Relaxed structures: P2/c Lu2WO6(001) on Ama2 Sr2GeSe4(010)

2 cells of Lu2WO6(001) on 1 of Sr2GeSe4(010), with [100] along [001]; the film is strained by −0.2% and −1.2% in the plane and +0.7% along its normal. The learned potential PET-MAD placed the film on the substrate, for up to three pairs of terminations. DFT then relaxed up to 6 Å on each side of the interface, with the rest of the substrate held and the rest of the film rigid, and the same atoms of each slab alone.

The interface (8 Ge, 32 Lu, 96 O, 32 Se, 16 Sr and 16 W atoms), relaxed in r2SCAN+rVV10:
200
Lattice="7.4389 0 0 0 10.2944 0 0 0 57.6" pbc="T T F"
Sr 0.286 0.104 7.148
Se 1.189 7.544 7.222
Se 5.981 2.559 7.264
Sr 3.903 7.481 8.664
Se 2.708 0.74 8.81
Se 2.924 4.494 8.762
Ge 4.27 2.562 8.859
Ge 0.185 7.567 9.38
Se 6.202 9.454 9.482
Se 6.27 5.707 9.631
Sr 0.462 3.074 9.795
Se 5.234 2.413 11.027
Se 1.916 7.646 11.028
Sr 3.89 5.057 11.836
Sr 3.647 10.262 11.795
Se 1.979 2.574 12.531
Se 5.119 7.721 12.594
Sr 0.406 7.721 13.811
Se 6.375 0.625 14.095
Se 6.375 4.522 14.095
Ge 0.275 2.574 14.179
Ge 3.994 7.721 14.691
Se 2.655 5.773 14.774
Se 2.655 9.669 14.774
Sr 4.126 2.574 15.059
Se 1.399 2.574 16.276
Se 5.699 7.721 16.338
Sr 0.002 0 17.075
Sr 0.002 5.147 17.075
Se 5.699 2.574 17.811
Se 1.399 7.721 17.873
Sr 4.126 7.721 19.091
Se 2.655 0.625 19.375
Se 2.655 4.522 19.375
Ge 3.994 2.574 19.459
Ge 0.275 7.721 19.971
Se 6.375 5.773 20.054
Se 6.375 9.669 20.054
Sr 0.406 2.574 20.338
Se 5.119 2.574 21.556
Se 1.979 7.721 21.618
Sr 3.824 5.171 22.27
Sr 3.744 0.016 22.394
Se 2.03 2.704 23.023
Se 4.915 7.709 23.55
Se 6.459 0.652 24.402
Se 6.239 4.545 24.37
Ge 0.224 2.65 24.548
Sr 0.415 8.054 24.485
Se 2.633 10.019 25.477
Sr 4.217 2.344 25.681
Ge 3.943 8.091 25.704
Se 2.429 6.442 26.424
Se 1.416 3.11 26.569
Se 5.931 8.2 26.965
Sr 6.402 5.035 27.416
O 5.219 2.966 27.805
O 7.017 1.155 29.071
O 4.651 6.015 29.136
O 7.293 6.36 29.081
Lu 1.638 7.633 29.117
Lu 1.549 2.352 29.218
O 3.895 8.417 29.151
O 3.889 1.547 29.406
O 7.278 3.573 29.411
O 7.26 8.704 29.428
W 5.646 2.328 29.455
W 5.537 7.626 29.527
O 1.901 6.31 30.709
O 1.64 1.102 30.846
O 5.205 3.662 30.762
Lu 0.068 5.115 30.868
Lu 3.728 0.093 31.042
O 2.096 3.63 31.009
O 5.38 8.933 30.996
Lu 7.333 10.115 30.993
Lu 3.822 5.293 31.077
O 2.042 8.818 31.111
O 5.706 1.221 31.233
O 5.809 6.487 31.244
O 3.429 1.809 32.493
W 1.686 2.374 32.491
O 0.068 3.565 32.533
O 3.506 6.979 32.524
W 1.763 7.54 32.501
O 0.09 8.676 32.636
Lu 5.495 2.689 32.806
O 0.654 6.115 32.878
Lu 5.515 7.884 32.883
O 0.512 1.029 32.996
O 4.122 4.403 33.14
O 4.069 9.548 33.171
O 1.917 2.948 34.257
O 1.917 8.095 34.257
O 5.411 1.245 34.429
O 5.411 6.392 34.429
Lu 0.563 4.652 34.55
Lu 0.563 9.8 34.55
O 5.997 3.849 34.8
O 5.997 8.996 34.8
O 2.588 0.442 34.908
W 4.315 4.981 34.902
O 2.588 5.589 34.908
W 4.315 10.128 34.902
O 0.223 0.939 36.146
O 0.223 6.087 36.146
O 3.963 3.608 36.2
O 3.963 8.755 36.2
Lu 2.315 2.069 36.409
Lu 6.027 2.349 36.395
Lu 2.315 7.216 36.409
Lu 6.027 7.496 36.395
O 0.672 3.585 36.604
O 0.672 8.733 36.604
O 4.386 0.943 36.654
O 4.386 6.09 36.654
O 2.022 0.353 37.866
W 0.264 5.002 37.879
O 2.022 5.501 37.866
W 0.264 10.149 37.879
O 6.068 3.87 37.986
O 6.068 9.017 37.986
Lu 4.039 4.649 38.249
Lu 4.039 9.796 38.249
O 6.573 1.263 38.351
O 6.573 6.41 38.351
O 2.714 2.897 38.537
O 2.714 8.044 38.537
O 0.481 4.485 39.658
O 0.481 9.632 39.658
O 4.058 0.966 39.845
O 4.058 6.113 39.845
Lu 6.594 2.729 39.95
Lu 6.594 7.877 39.95
O 4.564 3.505 40.214
O 4.564 8.652 40.214
O 1.171 1.883 40.331
W 2.93 2.377 40.317
O 1.171 7.03 40.331
W 2.93 7.524 40.317
O 6.246 1.287 41.54
O 6.246 6.434 41.54
O 2.521 3.796 41.593
O 2.521 8.944 41.593
Lu 0.875 0.161 41.788
Lu 4.603 5.031 41.801
Lu 0.875 5.308 41.788
Lu 4.603 10.178 41.801
O 2.967 1.292 42.047
O 6.669 3.771 41.993
O 2.967 6.439 42.047
O 6.669 8.918 41.993
O 0.605 1.789 43.288
W 6.316 2.398 43.294
O 0.605 6.936 43.288
W 6.316 7.545 43.294
O 4.632 3.527 43.394
O 4.632 8.675 43.394
Lu 2.625 2.727 43.644
Lu 2.625 7.874 43.644
O 5.221 0.986 43.76
O 5.221 6.133 43.76
O 1.266 4.425 43.941
O 1.266 9.572 43.941
O 6.512 2.995 45.039
O 6.512 8.142 45.039
O 2.661 1.191 45.209
O 2.661 6.338 45.209
Lu 5.112 4.711 45.414
Lu 5.112 9.858 45.414
O 7.186 0.446 45.644
O 7.186 5.593 45.644
O 3.1 3.811 45.655
W 1.482 5.011 45.676
O 3.1 8.959 45.655
W 1.482 10.158 45.676
O 4.888 1.031 46.961
O 4.888 6.178 46.961
Lu 6.829 2.063 47.12
Lu 6.829 7.211 47.12
O 1.027 3.829 47.162
O 1.027 8.977 47.162
O 1.498 1.189 47.35
Lu 3.303 2.395 47.335
O 1.498 6.336 47.35
Lu 3.303 7.543 47.335
O 5.345 3.663 47.531
O 5.345 8.81 47.531
O 3.171 3.845 48.849
O 3.171 8.992 48.849
O 6.699 0.643 48.857
W 4.893 4.959 48.932
Lu 1.472 5.074 48.93
O 6.699 5.79 48.857
W 4.893 10.106 48.932
Lu 1.472 10.221 48.93
O 3.553 1.073 49.265
O 3.553 6.22 49.265
O 5.334 4.238 50.416
O 5.334 9.386 50.416

The strained slab of P2/c Lu2WO6(001) alone (32 Lu, 96 O and 16 W atoms), relaxed in r2SCAN+rVV10:
144
Lattice="7.4389 0 0 0 10.2944 0 0 0 35.84" pbc="T T F"
O 5.322 3.073 6.635
O 5.321 8.221 6.636
O 7.07 1.119 7.82
O 7.07 6.266 7.82
Lu 1.695 2.282 8.123
W 5.727 2.383 8.144
Lu 1.695 7.429 8.123
W 5.727 7.53 8.144
O 3.917 1.566 8.222
O 3.917 6.713 8.222
O 0.012 3.483 8.254
O 0.012 8.63 8.254
O 5.266 3.704 9.524
O 5.266 8.851 9.524
O 1.687 1.012 9.677
Lu 7.311 4.966 9.718
O 1.687 6.159 9.677
Lu 7.311 10.114 9.718
Lu 3.788 0.15 9.929
O 2.167 3.524 9.863
Lu 3.788 5.298 9.929
O 2.167 8.671 9.863
O 5.727 1.175 10.092
O 5.727 6.322 10.092
W 1.699 2.331 11.342
W 1.699 7.478 11.342
O 3.444 1.763 11.376
O 0.081 3.522 11.37
O 3.444 6.91 11.376
O 0.081 8.67 11.37
Lu 5.495 2.652 11.613
Lu 5.495 7.8 11.613
O 0.532 0.984 11.807
O 0.532 6.131 11.807
O 4.105 4.353 11.971
O 4.105 9.5 11.971
O 1.909 2.917 13.076
O 1.909 8.065 13.076
O 5.404 1.214 13.248
O 5.404 6.361 13.248
Lu 0.556 4.622 13.368
Lu 0.556 9.769 13.368
O 5.99 3.819 13.619
O 5.99 8.966 13.619
O 2.58 0.411 13.727
W 4.308 4.95 13.721
O 2.58 5.558 13.727
W 4.308 10.098 13.721
O 0.216 0.909 14.964
O 3.956 3.578 15.019
O 0.216 6.056 14.964
O 3.956 8.725 15.019
Lu 2.308 2.038 15.228
Lu 6.02 2.318 15.213
Lu 2.308 7.186 15.228
Lu 6.02 7.466 15.213
O 0.664 3.555 15.423
O 0.664 8.702 15.423
O 4.379 0.913 15.473
O 4.379 6.06 15.473
O 2.014 0.323 16.685
W 0.256 4.972 16.698
O 2.014 5.47 16.685
W 0.256 10.119 16.698
O 6.06 3.839 16.805
O 6.06 8.986 16.805
Lu 4.032 4.618 17.068
Lu 4.032 9.765 17.068
O 6.565 1.232 17.169
O 6.565 6.38 17.169
O 2.706 2.867 17.356
O 2.706 8.014 17.356
O 0.473 4.454 18.477
O 0.473 9.602 18.477
O 4.051 0.935 18.664
O 4.051 6.083 18.664
Lu 6.586 2.699 18.769
Lu 6.586 7.846 18.769
O 4.556 3.474 19.033
O 4.556 8.621 19.033
W 2.922 2.346 19.136
W 2.922 7.494 19.136
O 1.164 1.853 19.15
O 1.164 7 19.15
O 6.238 1.256 20.359
O 2.513 3.766 20.412
O 6.238 6.403 20.359
O 2.513 8.913 20.412
Lu 0.867 0.13 20.606
Lu 4.595 5 20.62
Lu 0.867 5.277 20.606
Lu 4.595 10.147 20.62
O 6.661 3.74 20.812
O 6.661 8.888 20.812
O 2.96 1.262 20.866
O 2.96 6.409 20.866
O 0.597 1.758 22.107
W 6.309 2.367 22.113
O 0.597 6.906 22.107
W 6.309 7.515 22.113
O 4.624 3.497 22.213
O 4.624 8.644 22.213
Lu 2.618 2.697 22.463
Lu 2.618 7.844 22.463
O 5.213 0.955 22.579
O 5.213 6.103 22.579
O 1.258 4.395 22.76
O 1.258 9.542 22.76
O 6.504 2.965 23.858
O 6.504 8.112 23.858
O 2.654 1.161 24.028
O 2.654 6.308 24.028
Lu 5.105 4.681 24.233
Lu 5.105 9.828 24.233
O 7.178 0.415 24.463
O 3.092 3.781 24.474
W 1.474 4.98 24.495
O 7.178 5.562 24.463
O 3.092 8.928 24.474
W 1.474 10.127 24.495
O 4.88 1.001 25.78
O 4.88 6.148 25.78
Lu 6.822 2.033 25.939
Lu 6.822 7.18 25.939
O 1.019 3.799 25.981
O 1.019 8.946 25.981
O 1.49 1.158 26.169
Lu 3.296 2.365 26.154
O 1.49 6.306 26.169
Lu 3.296 7.512 26.154
O 5.337 3.632 26.35
O 5.337 8.78 26.35
O 6.691 0.612 27.676
O 3.164 3.815 27.668
Lu 1.464 5.043 27.749
O 6.691 5.76 27.676
O 3.164 8.962 27.668
Lu 1.464 10.191 27.749
W 4.886 4.928 27.751
W 4.886 10.076 27.751
O 3.545 1.042 28.084
O 3.545 6.19 28.084
O 5.326 4.208 29.235
O 5.326 9.355 29.235

The interface (8 Ge, 32 Lu, 96 O, 32 Se, 16 Sr and 16 W atoms), relaxed in r2SCAN+rVV10:
200
Lattice="7.4389 0 0 0 10.2944 0 0 0 56" pbc="T T F"
Sr 0.286 0.104 6.814
Se 5.981 2.559 6.931
Se 1.189 7.544 6.889
Sr 3.903 7.481 8.33
Se 2.924 4.494 8.428
Se 2.708 0.74 8.476
Ge 4.27 2.562 8.525
Ge 0.185 7.567 9.047
Se 6.202 9.454 9.148
Se 6.27 5.707 9.297
Sr 0.462 3.074 9.461
Se 5.234 2.413 10.693
Se 1.916 7.646 10.694
Sr 3.89 5.057 11.502
Sr 3.647 10.262 11.461
Se 1.979 2.574 12.198
Se 5.119 7.721 12.26
Sr 0.406 7.721 13.477
Se 6.375 0.625 13.761
Ge 0.275 2.574 13.845
Se 6.375 4.522 13.761
Se 2.655 5.773 14.441
Ge 3.994 7.721 14.357
Se 2.655 9.669 14.441
Sr 4.126 2.574 14.725
Se 1.399 2.574 15.942
Se 5.699 7.721 16.005
Sr 0.002 0 16.741
Sr 0.002 5.147 16.741
Se 5.699 2.574 17.477
Se 1.399 7.721 17.54
Sr 4.126 7.721 18.757
Se 2.655 0.625 19.041
Se 2.655 4.522 19.041
Ge 3.994 2.574 19.125
Ge 0.275 7.721 19.637
Se 6.375 5.773 19.72
Se 6.375 9.669 19.72
Sr 0.406 2.574 20.005
Se 5.119 2.574 21.222
Se 1.979 7.721 21.284
Sr 3.883 10.247 21.969
Sr 3.648 5.083 22.055
Se 2.008 2.381 22.697
Se 4.984 7.629 23.099
Se 6.412 4.442 24.042
Sr 0.386 7.859 24.102
Se 6.219 0.527 24.173
Ge 0.176 2.41 24.19
Se 2.595 5.531 25.061
Ge 3.96 7.441 25.239
Sr 4.207 2.644 25.421
Se 2.579 9.246 25.788
Se 1.338 2.195 26.257
Se 5.852 7.454 26.683
Sr 0.024 4.873 26.977
O 5.324 3.348 27.49
Lu 1.806 8.22 28.519
O 0.914 6.251 28.691
O 4.268 9.5 28.726
O 1.364 0.235 28.856
Lu 1.68 2.244 28.989
O 3.759 7.007 29.024
O 7.089 8.606 29.046
O 7.326 3.501 29.098
O 3.824 2.004 29.171
W 5.504 2.82 29.215
W 5.306 8.122 29.245
O 6.123 1.38 30.176
O 2.262 3.917 30.404
Lu 0.205 5.305 30.458
O 5.809 6.632 30.481
O 2.228 8.896 30.487
Lu 3.644 0.236 30.619
O 5.217 3.991 30.58
Lu 0.165 10.126 30.612
Lu 3.662 5.592 30.694
O 5.367 9.137 30.923
O 1.691 1.441 31.069
O 1.747 6.467 31.272
O 0.349 3.528 32.076
O 3.834 1.819 32.201
W 2.102 2.964 32.19
W 2.104 8.04 32.233
O 0.345 8.613 32.169
O 3.825 6.974 32.331
Lu 5.782 2.61 32.589
Lu 5.8 7.718 32.561
O 3.196 9.525 32.646
O 3.29 4.339 32.653
O 7.078 0.906 32.843
O 7.1 6.014 32.864
O 1.897 2.37 33.965
O 1.897 7.517 33.965
O 5.842 4.073 34.136
O 5.842 9.22 34.136
Lu 3.251 0.665 34.257
Lu 3.251 5.812 34.257
O 5.255 1.468 34.507
O 5.255 6.616 34.507
W 6.937 0.337 34.609
O 1.226 4.876 34.616
W 6.937 5.484 34.609
O 1.226 10.023 34.616
O 7.289 1.709 35.907
O 3.591 4.378 35.853
O 7.289 6.856 35.907
O 3.591 9.525 35.853
Lu 5.225 2.969 36.102
Lu 1.499 3.249 36.116
Lu 5.225 8.116 36.102
Lu 1.499 8.396 36.116
O 3.142 1.732 36.311
O 3.142 6.879 36.311
O 6.867 4.374 36.362
O 6.867 9.522 36.362
W 3.55 0.315 37.586
O 1.792 4.964 37.574
W 3.55 5.463 37.586
O 1.792 10.111 37.574
O 5.185 1.448 37.694
O 5.185 6.595 37.694
Lu 7.213 0.669 37.956
Lu 7.213 5.816 37.956
O 4.68 4.055 38.058
O 4.68 9.202 38.058
O 1.1 2.42 38.245
O 1.1 7.567 38.245
O 3.333 0.833 39.365
O 3.333 5.98 39.365
O 7.194 4.352 39.552
O 7.194 9.499 39.552
Lu 4.659 2.588 39.658
Lu 4.659 7.735 39.658
O 6.689 1.813 39.921
O 6.689 6.96 39.921
W 0.884 2.941 40.024
O 2.642 3.434 40.039
W 0.884 8.088 40.024
O 2.642 8.581 40.039
O 5.007 4.031 41.247
O 5.007 9.178 41.247
O 1.293 1.521 41.3
O 1.293 6.668 41.3
Lu 2.939 0.01 41.495
Lu 6.65 0.287 41.509
Lu 2.939 5.157 41.495
Lu 6.65 5.434 41.509
O 4.584 1.547 41.7
O 4.584 6.694 41.7
O 0.847 4.025 41.754
O 0.847 9.172 41.754
W 4.936 2.92 43.001
O 3.209 3.529 42.995
W 4.936 8.067 43.001
O 3.209 8.676 42.995
O 6.621 1.79 43.101
O 6.621 6.937 43.101
Lu 1.189 2.591 43.351
Lu 1.189 7.738 43.351
O 6.032 4.332 43.468
O 6.032 9.479 43.468
O 2.548 0.892 43.648
O 2.548 6.039 43.648
O 4.733 2.361 44.744
O 4.733 7.508 44.744
O 1.202 4.037 45.008
O 1.202 9.184 45.008
Lu 6.104 0.693 45.065
Lu 6.104 5.841 45.065
W 2.334 0.303 45.405
O 0.692 1.444 45.355
O 4.095 4.923 45.448
W 2.334 5.45 45.405
O 0.692 6.591 45.355
O 4.095 10.07 45.448
O 2.722 1.736 46.666
O 2.722 6.883 46.666
O 6.422 4.403 46.757
O 6.422 9.551 46.757
Lu 4.328 3.204 46.977
Lu 4.328 8.351 46.977
O 6.098 1.758 47.094
Lu 0.726 2.931 47.066
O 6.098 6.905 47.094
Lu 0.726 8.078 47.066
O 2.314 4.485 47.186
O 2.314 9.632 47.186
W 6.615 0.287 48.348
W 6.615 5.434 48.348
Lu 2.868 0.88 48.742
O 0.676 1.373 48.712
Lu 2.868 6.027 48.742
O 0.676 6.52 48.712
O 3.641 2.725 48.866
O 3.641 7.872 48.866
O 0.063 4.023 48.98
O 0.063 9.17 48.98
O 5.025 0.223 49.143
O 5.025 5.37 49.143

The strained slab of P2/c Lu2WO6(001) alone (32 Lu, 96 O and 16 W atoms), relaxed in r2SCAN+rVV10:
144
Lattice="7.4389 0 0 0 10.2944 0 0 0 34.56" pbc="T T F"
O 6.875 8.183 6.846
O 4.466 4.367 7.165
Lu 1.777 8.204 7.209
O 3.909 7.106 7.279
O 4.414 9.595 7.31
O 7.038 3.153 7.401
O 1.045 0.171 7.484
Lu 1.649 2.18 7.629
O 3.812 1.914 7.706
O 1.417 6.271 7.764
W 5.368 8.12 7.786
W 5.308 3.053 8
Lu 3.407 5.631 8.903
O 2.116 3.872 8.962
O 5.902 6.693 8.996
O 2.421 8.792 9.064
O 5.848 1.498 9.207
Lu 0.189 5.282 9.231
Lu 3.837 0.262 9.271
Lu 0.052 0.062 9.423
O 5.563 9.137 9.448
O 5.337 4.048 9.535
O 1.729 1.436 9.615
O 1.709 6.365 10.161
O 0.351 3.492 10.726
O 0.413 8.649 10.709
O 3.874 6.96 10.798
O 3.767 1.821 10.893
W 2.12 2.956 10.852
W 2.173 8.021 10.856
Lu 5.813 7.707 11.144
Lu 5.78 2.59 11.202
O 3.197 4.358 11.233
O 3.307 9.5 11.28
O 7.154 0.919 11.501
O 7.062 5.994 11.481
O 1.902 2.359 12.597
O 1.902 7.506 12.597
O 5.847 4.062 12.768
O 5.847 9.21 12.768
Lu 3.256 0.654 12.889
Lu 3.256 5.802 12.889
O 5.261 1.458 13.139
O 5.261 6.605 13.139
W 6.943 0.326 13.242
O 1.231 4.865 13.248
W 6.943 5.473 13.242
O 1.231 10.013 13.248
O 7.295 1.699 14.539
O 3.596 4.368 14.485
O 7.295 6.846 14.539
O 3.596 9.515 14.485
Lu 5.231 2.958 14.734
Lu 1.504 3.238 14.748
Lu 5.231 8.105 14.734
Lu 1.504 8.385 14.748
O 3.147 1.721 14.943
O 3.147 6.869 14.943
O 6.872 4.364 14.994
O 6.872 9.511 14.994
W 3.555 0.305 16.219
O 1.798 4.954 16.206
W 3.555 5.452 16.219
O 1.798 10.101 16.206
O 5.19 1.437 16.326
O 5.19 6.585 16.326
Lu 7.219 0.658 16.588
Lu 7.219 5.806 16.588
O 4.685 4.044 16.69
O 4.685 9.191 16.69
O 1.105 2.41 16.877
O 1.105 7.557 16.877
O 3.338 0.822 17.998
O 3.338 5.969 17.998
O 7.2 4.341 18.185
O 7.2 9.488 18.185
Lu 4.665 2.578 18.29
Lu 4.665 7.725 18.29
O 6.695 1.802 18.554
O 6.695 6.949 18.554
W 0.889 2.93 18.657
O 2.648 3.424 18.671
W 0.889 8.077 18.657
O 2.648 8.571 18.671
O 1.299 1.51 19.933
O 5.012 4.02 19.88
O 1.299 6.658 19.933
O 5.012 9.168 19.88
Lu 2.944 -0.001 20.127
Lu 6.656 0.276 20.141
Lu 2.944 5.146 20.127
Lu 6.656 5.424 20.141
O 4.589 1.536 20.332
O 4.589 6.683 20.332
O 0.852 4.015 20.386
O 0.852 9.162 20.386
W 4.942 2.909 21.634
O 3.214 3.518 21.627
W 4.942 8.056 21.634
O 3.214 8.665 21.627
O 6.626 1.78 21.734
O 6.626 6.927 21.734
Lu 1.194 2.58 21.984
Lu 1.194 7.727 21.984
O 6.037 4.321 22.1
O 6.037 9.468 22.1
O 2.553 0.882 22.28
O 2.553 6.029 22.28
O 4.738 2.35 23.376
O 4.738 7.497 23.376
O 1.208 4.027 23.641
O 1.208 9.174 23.641
Lu 6.109 0.683 23.698
Lu 6.109 5.83 23.698
W 2.34 0.292 24.037
O 0.697 1.434 23.987
W 2.34 5.439 24.037
O 0.697 6.581 23.987
O 4.1 4.912 24.08
O 4.1 10.06 24.08
O 2.728 1.725 25.298
O 2.728 6.872 25.298
O 6.427 4.393 25.389
O 6.427 9.54 25.389
Lu 4.333 3.194 25.609
Lu 4.333 8.341 25.609
O 6.104 1.747 25.727
Lu 0.731 2.92 25.699
O 6.104 6.895 25.727
Lu 0.731 8.067 25.699
O 2.319 4.475 25.818
O 2.319 9.622 25.818
W 6.62 0.276 26.98
W 6.62 5.424 26.98
O 0.681 1.362 27.344
O 0.681 6.509 27.344
Lu 2.873 0.87 27.374
Lu 2.873 6.017 27.374
O 3.646 2.715 27.498
O 3.646 7.862 27.498
O 0.068 4.012 27.612
O 0.068 9.16 27.612
O 5.03 0.213 27.775
O 5.03 5.36 27.775
